Relaxed structures: P-3m1 SnS2(0001) on P-3m1 Hf2N2S(0001)

7 cells of SnS2(0001) on 7 of Hf2N2S(0001), with [4-510] along [5-4-10]; the film is strained by −2.5% and −2.5% in the plane and +3.1% along its normal. The learned potential PET-MAD placed the film on the substrate, for up to three pairs of terminations. DFT then relaxed up to 6 Å on each side of the interface, with the rest of the substrate held and the rest of the film rigid, and the same atoms of each slab alone.

The interface (56 Hf, 56 N, 84 S and 28 Sn atoms), relaxed in r2SCAN+rVV10:
224
Lattice="-1.7854 9.2773 0 -7.1416 -6.1848 0 0 0 61.44" pbc="T T F"
N -7.142 -4.122 6.655
N -5.357 -1.029 6.655
N -1.786 -1.029 6.655
N -7.142 2.063 6.655
N -3.572 2.063 6.655
N -5.357 5.155 6.655
N -1.786 5.155 6.655
Hf -7.142 -2.061 7.188
Hf -3.572 -2.061 7.188
Hf -5.357 1.032 7.188
Hf -1.786 1.032 7.188
Hf -7.142 4.124 7.188
Hf -3.572 4.124 7.188
Hf -1.786 7.217 7.188
S -7.14 -6.182 9.082
S -5.355 -3.09 9.082
S -7.14 0.003 9.082
S -3.57 0.003 9.082
S -5.355 3.095 9.082
S -1.784 3.095 9.082
S -3.57 6.188 9.082
Hf -7.143 -4.123 10.967
Hf -5.357 -1.031 10.967
Hf -1.787 -1.031 10.967
Hf -7.143 2.062 10.967
Hf -3.572 2.062 10.967
Hf -5.357 5.154 10.967
Hf -1.787 5.154 10.967
N -7.142 -2.062 11.417
N -3.571 -2.062 11.417
N -5.356 1.031 11.417
N -1.785 1.031 11.417
N -7.142 4.123 11.417
N -3.571 4.123 11.417
N -1.785 7.216 11.417
N -7.142 -4.123 13.137
N -5.356 -1.031 13.137
N -1.785 -1.031 13.137
N -7.142 2.062 13.137
N -3.571 2.062 13.137
N -5.356 5.154 13.137
N -1.785 5.154 13.137
Hf -7.142 -2.062 13.582
Hf -3.571 -2.062 13.582
Hf -5.356 1.031 13.582
Hf -1.785 1.031 13.582
Hf -7.142 4.123 13.582
Hf -3.571 4.123 13.582
Hf -1.785 7.216 13.582
S -5.356 -3.092 15.474
S -7.142 0 15.474
S -3.571 0 15.474
S 0 0 15.474
S -5.356 3.092 15.474
S -1.785 3.092 15.474
S -3.571 6.185 15.474
Hf -7.142 -4.123 17.366
Hf -5.356 -1.031 17.366
Hf -1.785 -1.031 17.366
Hf -7.142 2.062 17.366
Hf -3.571 2.062 17.366
Hf -5.356 5.154 17.366
Hf -1.785 5.154 17.366
N -7.142 -2.062 17.811
N -3.571 -2.062 17.811
N -5.356 1.031 17.811
N -1.785 1.031 17.811
N -7.142 4.123 17.811
N -3.571 4.123 17.811
N -1.785 7.216 17.811
N -7.142 -4.123 19.531
N -5.356 -1.031 19.531
N -1.785 -1.031 19.531
N -7.142 2.062 19.531
N -3.571 2.062 19.531
N -5.356 5.154 19.531
N -1.785 5.154 19.531
Hf -7.142 -2.062 19.976
Hf -3.571 -2.062 19.976
Hf -5.356 1.031 19.976
Hf -1.785 1.031 19.976
Hf -7.142 4.123 19.976
Hf -3.571 4.123 19.976
Hf -1.785 7.216 19.976
S -5.356 -3.092 21.868
S -7.142 0 21.868
S -3.571 0 21.868
S 0 0 21.868
S -5.356 3.092 21.868
S -1.785 3.092 21.868
S -3.571 6.185 21.868
Hf -7.142 -4.123 23.76
Hf -5.356 -1.031 23.76
Hf -1.785 -1.031 23.76
Hf -7.142 2.062 23.76
Hf -3.571 2.062 23.76
Hf -5.356 5.154 23.76
Hf -1.785 5.154 23.76
N -7.142 -2.062 24.205
N -3.571 -2.062 24.205
N -5.356 1.031 24.205
N -1.785 1.031 24.205
N -7.142 4.123 24.205
N -3.571 4.123 24.205
N -1.785 7.216 24.205
N -7.142 -4.124 25.921
N -5.356 -1.03 25.921
N -1.786 -1.031 25.921
N -7.142 2.061 25.921
N -3.57 2.062 25.921
N -5.356 5.154 25.922
N -1.785 5.153 25.921
Hf -7.141 -2.063 26.366
Hf -3.571 -2.062 26.367
Hf -5.355 1.031 26.366
Hf -1.785 1.03 26.368
Hf -7.141 4.122 26.366
Hf -3.57 4.122 26.367
Hf -1.786 7.215 26.365
S -5.361 -3.09 28.252
S -7.142 0 28.255
S -3.566 0.005 28.262
S -0.005 0.001 28.26
S -5.356 3.085 28.256
S -1.787 3.088 28.265
S -3.566 6.183 28.253
Hf -5.356 -1.028 30.126
Hf -1.777 -1.03 30.147
Hf -7.144 2.058 30.126
Hf -5.357 5.151 30.111
Hf -1.787 5.154 30.133
Hf -7.147 -4.118 30.152
Hf -3.573 2.054 30.173
N -3.558 -2.069 30.635
N -7.15 4.128 30.639
N -3.582 4.116 30.65
N -7.138 -2.042 30.654
N -5.37 1.025 30.661
N -1.78 1.029 30.671
N -1.777 7.206 30.657
S -7.48 -3.347 33.692
S -4.199 -2.013 33.727
S -0.872 -0.69 33.688
S -6.988 0.202 33.694
S -3.673 1.543 33.677
S -6.456 3.737 33.723
S -3.155 5.086 33.71
Sn -5.456 -3.628 35.23
Sn -4.952 -0.092 35.195
Sn -1.628 1.233 35.16
Sn -7.746 2.112 35.201
Sn -4.431 3.443 35.205
Sn -1.119 4.774 35.194
Sn -3.921 6.981 35.218
S -6.74 -5.259 36.691
S -6.236 -1.708 36.703
S -2.906 -0.369 36.682
S -5.703 1.813 36.696
S -2.385 3.143 36.677
S -5.191 5.357 36.713
S -1.876 6.689 36.704
S -7.495 -3.332 39.773
S -4.179 -2.007 39.773
S -0.864 -0.682 39.773
S -6.985 0.202 39.773
S -3.669 1.527 39.773
S -6.475 3.736 39.773
S -3.159 5.061 39.773
Sn -5.457 -3.627 41.273
Sn -4.947 -0.093 41.273
Sn -1.631 1.233 41.273
Sn -7.752 2.116 41.273
Sn -4.437 3.441 41.273
Sn -1.121 4.767 41.273
Sn -3.926 6.976 41.273
S -6.733 -5.248 42.773
S -6.223 -1.714 42.773
S -2.908 -0.389 42.773
S -5.713 1.82 42.773
S -2.397 3.146 42.773
S -5.203 5.354 42.773
S -1.887 6.68 42.773
S -7.495 -3.332 45.884
S -4.179 -2.007 45.884
S -0.864 -0.682 45.884
S -6.985 0.202 45.884
S -3.669 1.527 45.884
S -6.475 3.736 45.884
S -3.159 5.061 45.884
Sn -5.457 -3.627 47.384
Sn -4.947 -0.093 47.384
Sn -1.631 1.233 47.384
Sn -7.752 2.116 47.384
Sn -4.437 3.441 47.384
Sn -1.121 4.767 47.384
Sn -3.926 6.976 47.384
S -6.733 -5.248 48.883
S -6.223 -1.714 48.883
S -2.908 -0.389 48.883
S -5.713 1.82 48.883
S -2.397 3.146 48.883
S -5.203 5.354 48.883
S -1.887 6.68 48.883
S -7.499 -3.326 51.936
S -4.183 -2.001 51.936
S -0.867 -0.675 51.936
S -6.988 0.208 51.936
S -3.673 1.534 51.936
S -6.478 3.743 51.936
S -3.163 5.068 51.936
Sn -5.459 -3.616 53.433
Sn -4.949 -0.082 53.433
Sn -1.633 1.244 53.433
Sn -7.755 2.127 53.433
Sn -4.439 3.452 53.433
Sn -1.123 4.778 53.433
Sn -3.929 6.987 53.433
S -6.735 -5.236 54.931
S -6.225 -1.702 54.931
S -2.909 -0.377 54.931
S -5.715 1.832 54.931
S -2.399 3.157 54.931
S -5.205 5.366 54.931
S -1.889 6.692 54.931

The strained slab of P-3m1 SnS2(0001) alone (56 S and 28 Sn atoms), relaxed in r2SCAN+rVV10:
84
Lattice="-1.7854 9.2773 0 -7.1416 -6.1848 0 0 0 34.56" pbc="T T F"
S -7.489 -3.316 6.674
S -4.174 -1.99 6.674
S -0.858 -0.665 6.674
S -6.979 0.219 6.674
S -3.664 1.544 6.674
S -6.469 3.753 6.674
S -3.153 5.078 6.674
Sn -5.449 -3.61 8.171
Sn -4.939 -0.076 8.171
Sn -1.623 1.249 8.171
Sn -7.744 2.133 8.171
Sn -4.428 3.458 8.171
Sn -1.113 4.784 8.171
Sn -3.918 6.992 8.171
S -6.726 -5.232 9.667
S -6.216 -1.698 9.667
S -2.9 -0.372 9.667
S -5.706 1.836 9.667
S -2.39 3.162 9.667
S -5.196 5.371 9.667
S -1.88 6.696 9.667
S -7.5 -3.324 12.728
S -4.184 -1.999 12.728
S -0.868 -0.674 12.728
S -6.99 0.21 12.728
S -3.674 1.535 12.728
S -6.479 3.744 12.728
S -3.164 5.069 12.728
Sn -5.461 -3.619 14.228
Sn -4.951 -0.085 14.228
Sn -1.635 1.241 14.228
Sn -7.757 2.124 14.228
Sn -4.441 3.45 14.228
Sn -1.125 4.775 14.228
Sn -3.931 6.984 14.228
S -6.738 -5.24 15.728
S -6.228 -1.706 15.728
S -2.912 -0.381 15.728
S -5.718 1.828 15.728
S -2.402 3.153 15.728
S -5.208 5.362 15.728
S -1.892 6.688 15.728
S -7.5 -3.324 18.839
S -4.184 -1.999 18.839
S -0.868 -0.674 18.839
S -6.99 0.21 18.839
S -3.674 1.535 18.839
S -6.479 3.744 18.839
S -3.164 5.069 18.839
Sn -5.461 -3.619 20.339
Sn -4.951 -0.085 20.339
Sn -1.635 1.241 20.339
Sn -7.757 2.124 20.339
Sn -4.441 3.45 20.339
Sn -1.125 4.775 20.339
Sn -3.931 6.984 20.339
S -6.738 -5.24 21.838
S -6.228 -1.706 21.838
S -2.912 -0.381 21.838
S -5.718 1.828 21.838
S -2.402 3.153 21.838
S -5.208 5.362 21.838
S -1.892 6.688 21.838
S -7.503 -3.318 24.891
S -4.187 -1.992 24.891
S -0.872 -0.667 24.891
S -6.993 0.216 24.891
S -3.677 1.542 24.891
S -6.483 3.751 24.891
S -3.167 5.076 24.891
Sn -5.464 -3.608 26.388
Sn -4.954 -0.074 26.388
Sn -1.638 1.252 26.388
Sn -7.759 2.135 26.388
Sn -4.443 3.461 26.388
Sn -1.128 4.786 26.388
Sn -3.933 6.995 26.388
S -6.74 -5.228 27.886
S -6.229 -1.694 27.886
S -2.914 -0.369 27.886
S -5.719 1.84 27.886
S -2.404 3.165 27.886
S -5.209 5.374 27.886
S -1.894 6.7 27.886
